Relaxed crystal structures

AgHg2InTe4 (I-42m), relaxed in r2SCAN:
{"group": "I-42m", "cell": {"a": 6.546, "c": 12.991}, "sites": [["Ag", "2a", 0, 0, 0], ["Hg", "4d", 0, 0.5, 0.25], ["In", "2b", 0, 0, 0.5], ["Te", "8i", 0.248, 0.248, 0.1222]]}

Cd3Te2Se (Cc), relaxed in r2SCAN:
{"group": "Cc", "cell": {"a": 7.855, "b": 13.611, "c": 7.851, "beta": 109.4}, "sites": [["Cd", "4a", 0, 0.0756, 0], ["Cd", "4a", 0.0037, 0.2406, 0.5177], ["Cd", "4a", 0.0238, 0.4163, 0.0188], ["Te", "4a", 0.3833, 0.0845, 0.1368], ["Te", "4a", 0.3844, 0.2531, 0.6364], ["Se", "4a", 0.3841, 0.4198, 0.1378]]}

SrCuScTe3 (Pnma), relaxed in r2SCAN:
{"group": "Pnma", "cell": {"a": 10.999, "b": 4.258, "c": 14.387}, "sites": [["Sr", "4c", 0.2586, 0.25, 0.9939], ["Cu", "4c", 0.2462, 0.25, 0.2804], ["Sc", "4c", 0.0096, 0.25, 0.7516], ["Te", "4c", 0.2578, 0.25, 0.6738], ["Te", "4c", 0.5505, 0.25, 0.1162], ["Te", "4c", 0.9361, 0.25, 0.1127]]}

Ag4TeSe5 (I4/m), relaxed in r2SCAN:
{"group": "I4/m", "cell": {"a": 8.874, "c": 5.556}, "sites": [["Ag", "8h", 0.2031, 0.3951, 0], ["Te", "2a", 0, 0, 0], ["Se", "2b", 0, 0, 0.5], ["Se", "8h", 0.0896, 0.699, 0]]}

Ag4TeSe5 (P1), relaxed in r2SCAN:
{"group": "P1", "cell": {"a": 8.609, "b": 6.785, "c": 5.028, "alpha": 74.85, "beta": 65.87, "gamma": 77}, "sites": [["Ag", "1a", 0.172, 0.556, 0.666], ["Ag", "1a", 0.342, 0.0726, 0.3023], ["Ag", "1a", 0.6409, 0.8378, 0.8989], ["Ag", "1a", 0.7492, 0.4511, 0.6644], ["Te", "1a", -0.0175, 0.973, 0.1875], ["Se", "1a", 0.5805, 0.1082, 0.4738], ["Se", "1a", 0.0351, 0.2217, 0.6849], ["Se", "1a", 0.8761, 0.6712, 1.1025], ["Se", "1a", 0.2819, 0.7696, 0.13], ["Se", "1a", 0.4474, 0.3638, 0.7853]]}

Mg4TeSe3 (R3m), relaxed in r2SCAN:
{"group": "R3m", "cell": {"a": 4.293, "c": 42.167}, "sites": [["Mg", "3a", 0, 0, 0], ["Mg", "3a", 0, 0, 0.2404], ["Mg", "3a", 0, 0, 0.4936], ["Mg", "3a", 0, 0, 0.7468], ["Te", "3a", 0, 0, 0.3066], ["Se", "3a", 0, 0, 0.061], ["Se", "3a", 0, 0, 0.5547], ["Se", "3a", 0, 0, 0.8078]]}

Mg4TeSe3 (P-43m), relaxed in r2SCAN:
{"group": "P-43m", "cell": {"a": 6.077}, "sites": [["Mg", "4e", 0.2606, 0.2606, 0.2606], ["Te", "1a", 0, 0, 0], ["Se", "3c", 0, 0.5, 0.5]]}
